Relaxed structures from a DFT study of the Σ17 (410)[001] symmetric tilt grain boundary in rutile SnO2

They can include metastable forms and reference structures, such as a clean host or a free molecule. Learned potentials proposed many of the starting structures, and made any amorphous part.

One form of the boundary (108 O and 54 Sn atoms), relaxed in r2SCAN:
162
Lattice="3.2007 0 0 0 19.6244 0 -1.5782 -9.4861 31.7967" pbc="T T T"
Sn 0 0 0
O 1.61 15.609 0.092
O 0.012 13.198 0.156
Sn 1.589 7.567 0.483
O -0.001 1.806 1.02
O 1.606 18.978 1.121
O -0.011 8.622 1.228
Sn 0.01 14.965 1.22
O 1.599 10.977 1.282
Sn 1.595 2.962 1.641
O 0.019 16.796 2.156
O -0.011 4.083 2.322
O 1.568 6.533 2.322
O 1.61 14.308 2.33
Sn -0.006 10.286 2.437
Sn 1.623 17.892 2.864
O 1.637 1.969 3.431
Sn -0.04 5.833 3.406
O 0.004 12.11 3.365
O 0.03 -0.565 3.505
O 1.59 9.583 3.571
Sn 1.605 13.205 4.062
Sn 0.059 1.246 4.495
O 1.548 5.081 4.51
O 1.612 16.692 4.51
O -0.042 7.421 4.737
O 0.002 14.314 4.752
Sn 1.57 8.533 5.46
O 1.685 0.646 5.605
O 1.647 12.005 5.714
Sn -0.027 16.135 5.708
O -0.04 2.934 5.776
O -0.006 9.67 6.042
Sn 1.498 4.147 6.301
O 0.217 -1.585 6.39
Sn 0.113 11.536 6.923
O 1.514 15.642 6.934
O -0.16 5.171 7.049
Sn 1.903 -0.552 7.21
O 1.346 7.594 7.39
O -0.29 13.465 7.577
O 0.371 0.404 8.151
O 1.865 10.951 8.17
Sn 2.763 6.735 8.559
Sn 1.192 14.386 8.574
O 2.075 -1.647 8.902
O 2.436 3.293 9.362
O 1.107 5.77 9.365
O 2.69 15.213 9.602
O 0.859 12.77 9.818
Sn 0.527 -0.755 9.911
Sn 2.402 11.492 10.173
O 2.551 7.915 10.305
Sn 0.846 3.866 10.459
O 0.801 10.287 10.626
O 2.181 0.116 10.832
O 0.76 -2.411 11.044
Sn 2.403 16.033 11.535
O 2.452 4.627 11.621
Sn 0.895 8.449 11.57
O 0.746 2.253 11.829
O 2.439 12.371 12.01
O 0.829 14.858 12.069
Sn 2.336 1.187 12.578
O 0.855 6.747 12.713
O 2.471 9.122 12.713
Sn 0.836 13.067 13.086
O 0.733 0.017 13.232
O 2.375 -2.492 13.271
Sn 2.442 5.6 13.398
O 0.847 11.243 14.008
O 0.829 4.53 14.165
O 2.433 13.78 14.167
Sn 0.772 -1.738 14.336
O 2.378 2.175 14.362
Sn 2.448 10.084 14.581
O 2.438 6.574 15.234
O 0.847 8.96 15.223
O 0.801 -3.584 15.291
O 2.371 -1.039 15.444
Sn 0.783 2.909 15.441
Sn -0.789 -4.743 15.898
Sn 0.84 7.229 16.356
O -0.749 11.177 16.353
O 0.821 13.722 16.505
O 0.775 1.179 16.574
O -0.816 3.564 16.563
Sn -0.825 0.054 17.215
O -0.756 7.964 17.435
Sn 0.85 11.876 17.461
O -0.811 -3.642 17.63
O 0.793 5.608 17.632
O 0.776 -1.105 17.789
Sn -0.82 4.538 18.399
O -0.752 12.63 18.525
O 0.889 10.121 18.565
Sn 0.786 -2.929 18.71
O -0.848 1.016 19.084
O 0.768 3.392 19.084
Sn -0.714 8.951 19.218
O 0.794 -4.719 19.727
O -0.817 -2.233 19.787
O 0.876 7.885 19.967
Sn 0.727 1.689 20.226
O -0.829 5.512 20.176
Sn -0.781 -5.895 20.262
O 0.862 12.549 20.752
O -0.559 10.022 20.964
O 0.822 -0.149 21.171
Sn 0.777 6.272 21.337
O -0.928 2.223 21.491
Sn -0.78 -1.354 21.623
Sn 1.096 10.894 21.886
O 0.763 -2.632 21.979
O -1.067 -5.075 22.194
O 0.515 4.368 22.431
O -0.814 6.845 22.434
O -0.452 11.785 22.895
Sn 0.43 -4.248 23.222
Sn -1.141 3.404 23.237
O -0.242 -0.813 23.626
O 1.252 9.734 23.645
O 1.913 -3.327 24.219
O 0.277 2.544 24.407
Sn -0.28 10.69 24.587
O 1.783 4.967 24.748
O 0.108 -5.503 24.863
Sn 1.51 -1.398 24.874
O 1.405 11.724 25.407
Sn 0.124 5.991 25.495
O 1.629 0.468 25.755
O 1.662 7.204 26.021
Sn 1.65 -5.997 26.089
O -0.024 -1.867 26.083
O -0.063 9.492 26.192
Sn 0.052 1.606 26.337
O 1.621 -4.175 27.045
O 1.665 2.717 27.06
O 0.01 -6.554 27.286
O 0.074 5.057 27.287
Sn 1.563 8.892 27.302
Sn 0.018 -3.067 27.735
O 0.032 0.556 28.226
O 1.593 10.703 28.292
O 1.618 -1.972 28.431
Sn 1.663 4.305 28.39
O -0.014 8.169 28.365
Sn -0.001 -7.754 28.933
Sn 1.628 -0.148 29.36
O 0.013 -4.17 29.466
O 0.054 3.605 29.475
O 1.633 6.055 29.475
O 1.603 -6.657 29.64
Sn 0.027 7.176 30.156
O 0.023 -0.839 30.514
Sn 1.612 -4.826 30.577
O 1.634 1.516 30.568
O 0.017 -8.84 30.675
O 1.624 8.332 30.777
Sn 0.034 2.571 31.314
O 1.611 -3.06 31.64
O 0.012 -5.47 31.705

One form of the boundary (108 O and 54 Sn atoms), relaxed in r2SCAN:
162
Lattice="3.2007 0 0 0 19.6244 0 0.9449 9.2047 31.3188" pbc="T T T"
Sn 0 0 0
O 3.184 3.596 0.434
Sn 1.607 7.605 0.379
O 1.593 1.149 0.543
O 3.199 11.321 0.689
O 1.608 13.822 0.678
Sn 3.21 14.973 1.307
O 3.215 6.855 1.452
Sn 1.571 2.923 1.558
O 1.611 9.196 1.716
O 3.181 18.572 1.877
O 1.609 16.108 2.003
Sn 3.214 10.272 2.503
O 3.157 2.161 2.587
O 1.64 4.694 2.575
Sn 1.592 17.886 3.027
O 1.615 11.443 3.089
O 3.229 13.984 3.087
Sn 3.252 5.848 3.184
O 1.661 6.894 3.948
O 1.462 19.705 3.986
Sn 1.626 13.281 4.171
O 3.235 9.137 4.256
O 3.226 17.313 4.284
Sn 3.049 20.907 4.447
O 1.485 2.58 4.716
O 3.336 4.976 5.009
O 3.219 12.443 5.106
O 1.735 15.101 5.324
Sn 1.666 8.35 5.361
Sn 1.781 4.159 5.96
Sn 3.381 16.232 6.097
O 1.537 10.158 6.25
O 2.413 20.496 6.436
O 3.323 7.715 6.592
Sn 3.141 11.28 6.8
O 0.246 3.365 6.985
O 1.593 12.526 7.148
O 1.859 17.199 7.122
O 1.871 5.589 7.417
O 0.256 14.939 7.714
Sn 0.582 21.132 7.731
Sn 0.301 6.382 8.389
Sn 1.889 13.949 8.517
O 0.48 19.285 8.532
O 2.478 10.513 8.694
O 2.112 21.717 8.874
Sn 2.05 18.183 9.148
O 0.351 12.931 9.392
O 1.964 7.174 9.475
O 0.404 4.64 9.679
O 0.435 17.18 9.933
Sn 0.672 11.012 10.018
O 2.011 15.017 10.194
Sn 2.032 3.502 10.413
O 0.534 9.137 10.829
O 2.054 19.414 10.968
O 0.445 22.014 11.125
O 2.199 11.46 11.217
Sn 0.423 15.606 11.294
Sn 2.105 8 11.437
O 0.487 6.872 12.08
Sn 0.454 20.163 12.081
O 2.059 4.533 12.202
O 0.484 13.786 12.236
O 2.035 16.321 12.345
Sn 2.096 12.641 12.872
O 2.055 20.863 13.236
Sn 0.465 5.202 13.325
O 2.101 9.003 13.269
O 0.451 18.483 13.311
O 0.503 11.521 13.528
Sn 2.053 17.417 14.066
O 2.071 5.898 14.441
Sn 0.499 9.67 14.406
O 0.461 23.069 14.399
O 2.077 13.773 14.551
O 0.455 16.259 14.713
Sn 2.06 21.925 15.024
O 2.097 10.328 15.532
O 0.487 7.982 15.569
Sn 0.472 14.415 15.659
O 2.048 18.501 15.787
O 3.658 20.847 15.75
Sn 2.085 6.904 16.294
O 3.69 12.57 16.606
O 2.068 15.056 16.768
O 3.684 5.76 16.92
Sn 3.647 19.159 16.913
O 2.075 22.931 16.878
Sn 2.093 11.412 17.253
O 3.642 17.308 17.791
O 3.694 10.346 18.008
Sn 3.681 23.627 17.994
O 2.091 7.966 18.083
O 2.044 19.826 18.05
Sn 2.049 16.188 18.447
O 2.111 12.508 18.974
O 3.661 15.043 19.082
O 2.087 24.296 19.117
Sn 3.692 8.666 19.238
O 3.658 21.957 19.239
Sn 2.04 20.829 19.882
Sn 3.722 13.224 20.025
O 1.947 17.369 20.102
O 3.7 6.815 20.194
O 2.092 9.415 20.351
O 3.612 19.692 20.49
Sn 2.114 25.327 20.906
O 2.134 13.812 21.125
Sn 3.474 17.817 21.3
O 3.71 11.649 21.386
O 3.741 24.189 21.64
O 2.181 21.655 21.844
O 3.795 15.898 21.927
Sn 2.095 10.647 22.171
O 2.034 7.112 22.445
O 1.667 18.316 22.625
O 3.666 9.544 22.787
Sn 2.256 14.88 22.802
Sn 3.845 22.447 22.929
Sn 3.564 7.698 23.587
O 3.89 13.89 23.605
O 2.275 23.241 23.902
O 2.286 11.63 24.196
O 2.553 16.303 24.17
O 3.899 25.464 24.334
Sn 1.005 17.55 24.519
O 0.823 21.114 24.727
O 1.733 8.333 24.883
O 2.608 18.671 25.069
Sn 0.765 12.597 25.221
Sn 2.365 24.671 25.359
O 2.41 13.728 25.994
Sn 2.48 20.479 25.958
O 0.927 16.387 26.213
O 0.81 23.854 26.31
O 2.66 26.249 26.603
Sn 1.096 7.923 26.872
O 0.92 11.516 27.035
Sn 2.519 15.548 27.148
O 0.911 19.692 27.063
O 2.684 9.124 27.333
O 2.485 21.935 27.371
Sn 0.893 22.981 28.135
O 0.917 14.846 28.232
O 2.53 17.387 28.23
Sn 2.554 10.943 28.292
O 2.506 24.135 28.744
O 0.989 26.668 28.732
Sn 0.932 18.557 28.815
O 2.536 12.721 29.316
O 0.965 10.258 29.441
O 2.534 19.634 29.603
Sn 2.574 25.906 29.761
O 0.931 21.975 29.867
Sn 0.936 13.856 30.011
O 2.538 15.007 30.641
O 0.946 17.508 30.63
O 2.552 27.68 30.776
Sn 2.539 21.224 30.94
O 0.962 25.233 30.885

One form of the boundary (112 O and 56 Sn atoms), relaxed in r2SCAN:
168
Lattice="3.2007 0 0 0 19.6244 0 -0.9355 -9.1995 32.477" pbc="T T T"
Sn 0 0 0
O 0.017 13.137 0.235
O 1.622 15.519 0.182
Sn 1.586 7.614 0.411
O -0.016 1.878 0.912
O 1.604 18.976 1.128
O -0.01 8.67 1.171
Sn 0.022 14.898 1.312
O 1.613 10.969 1.373
Sn 1.58 3.026 1.546
O -0.026 4.174 2.227
O 0.017 16.724 2.227
O 1.567 6.647 2.266
O 1.624 14.215 2.434
Sn 0.012 10.236 2.493
Sn 1.614 17.872 2.882
O 1.587 1.965 3.272
Sn -0.043 5.915 3.335
O 0.011 -0.603 3.46
O 0.034 12.012 3.508
O 1.613 9.554 3.643
Sn 1.635 13.11 4.162
Sn -0.002 1.303 4.38
O 1.546 5.238 4.423
O 1.622 16.647 4.58
O -0.012 7.466 4.805
O 0.033 14.212 4.862
O 1.613 0.509 5.341
O -0.107 3.104 5.448
Sn 1.608 8.542 5.554
Sn 0.001 16.033 5.751
O 1.717 12.007 5.904
Sn 1.466 4.248 6.18
O 0.043 9.668 6.201
O 0.107 -1.717 6.479
Sn 1.707 -0.606 7.043
O -0.161 5.3 7.027
O 1.565 15.616 7.03
Sn 0.191 11.541 7.114
O 0.064 0.648 7.372
O 1.434 7.636 7.622
O 1.385 3.065 7.785
O -0.15 13.48 7.807
O 1.993 11.007 8.42
Sn -0.249 2.149 8.626
Sn -0.243 6.719 8.653
Sn 1.359 14.446 8.745
O 2.337 -1.228 8.95
O 1.298 1.271 9.598
O 1.313 5.786 9.598
O 2.875 15.304 9.773
O 2.857 3.531 10.047
O 1.071 12.885 10.079
Sn 0.976 -0.624 10.26
Sn 2.62 11.613 10.425
O 2.791 7.936 10.607
O 1.025 10.408 10.904
O 1.093 -2.414 11.146
Sn 1.238 4.207 11.067
O 2.646 -0.076 11.394
Sn 1.151 8.564 11.829
Sn 2.715 16.103 11.759
O 2.818 4.92 12.102
O 1.159 2.429 12.223
O 2.699 12.493 12.296
O 1.124 14.959 12.34
Sn 2.74 1.275 12.912
O 2.731 9.254 13.016
O 1.163 6.938 13.131
Sn 1.108 13.187 13.386
O 2.722 -2.365 13.508
O 1.129 0.184 13.642
Sn 2.761 5.864 13.881
O 1.12 11.378 14.336
O 1.157 4.714 14.542
O 2.717 13.906 14.489
Sn 1.127 -1.631 14.639
O 2.74 2.319 14.641
Sn 2.723 10.23 14.907
O 1.131 -3.465 15.597
O 1.125 9.117 15.595
Sn 1.137 3.004 15.7
O 2.733 6.764 15.674
O 2.732 -0.946 15.773
Sn -0.468 -4.6 16.238
O -0.466 11.371 16.704
O -0.468 3.661 16.803
Sn 1.128 7.421 16.777
O 1.141 1.308 16.882
O 1.134 13.889 16.88
Sn -0.458 0.195 17.57
O -0.475 8.106 17.836
Sn 1.138 12.056 17.838
O 1.109 5.711 17.934
O -0.452 -3.481 17.987
O 1.145 -0.953 18.141
Sn -0.496 4.561 18.596
O 1.136 10.241 18.835
O -0.457 12.79 18.969
Sn 1.157 -2.762 19.091
O 1.102 3.487 19.346
O -0.466 1.171 19.461
Sn -0.474 9.15 19.565
O 1.141 -4.535 20.137
O -0.434 -2.069 20.181
O 1.106 7.996 20.254
O -0.553 5.505 20.375
Sn 1.114 1.86 20.648
Sn -0.45 -5.678 20.718
O -0.38 10.501 21.083
O 1.172 12.839 21.331
Sn 1.027 6.218 21.41
O 1.241 0.017 21.573
O -0.526 2.489 21.87
Sn -0.355 -1.188 22.052
Sn 1.289 11.048 22.217
O 1.195 -2.46 22.398
O -0.591 6.894 22.43
O -0.61 -4.879 22.704
O 0.952 4.639 22.879
O 0.967 9.154 22.879
O -0.072 11.653 23.527
Sn 0.906 -4.021 23.731
Sn 2.508 3.706 23.824
Sn -0.687 8.275 23.851
O 0.272 -0.582 24.057
O 2.415 -3.056 24.67
O 0.881 7.36 24.692
O 0.831 2.789 24.855
O 2.202 9.777 25.105
O 0.7 -5.192 25.447
Sn 2.074 -1.116 25.363
O 2.426 5.125 25.45
Sn 0.558 11.031 25.434
O 2.158 12.142 25.998
O 2.222 0.757 26.276
Sn 0.799 6.176 26.297
O 0.548 -1.582 26.573
Sn 2.264 -5.608 26.726
Sn 0.657 1.883 26.923
O 2.372 7.321 27.029
O 0.653 9.916 27.136
O 2.232 -3.787 27.615
O 2.278 2.959 27.672
O 0.643 -6.222 27.897
O 0.719 5.187 28.054
Sn 2.267 9.122 28.097
Sn 0.63 -2.685 28.315
O 0.653 0.871 28.834
O 2.231 -1.587 28.969
O 2.254 11.028 29.017
Sn 2.308 4.51 29.142
O 0.678 8.46 29.205
Sn 0.651 -7.447 29.594
O 0.641 -3.79 30.043
Sn 2.253 0.189 29.984
O 0.698 3.778 30.211
O 2.248 -6.299 30.25
O 2.291 6.251 30.25
Sn 0.685 7.399 30.931
O 0.653 -0.544 31.104
Sn 2.243 -4.473 31.164
O 0.661 -8.551 31.349
O 2.275 1.755 31.306
O 2.281 8.547 31.565
Sn 0.679 2.811 32.066
O 2.248 -2.712 32.242
O 0.644 -5.094 32.295
